Relaxed structures from a DFT study of gaseous SiH2Me; name: dihydrido(methyl)silicon

They can include metastable forms and fragments. An ion may have rearranged or come apart. Learned potentials proposed many of the starting structures.

The anion of SiH2Me (1 C, 5 H and 1 Si atoms, charge -1, singlet), relaxed in ωB97X-D3(BJ):
7
pbc="F F F"
Si 0.617 -0.443 -1.014
H -0.339 -1.655 -1.024
H -0.289 0.434 -1.904
C 0.068 0.301 0.717
H 0.46 -0.322 1.531
H -1.017 0.384 0.847
H 0.501 1.301 0.846
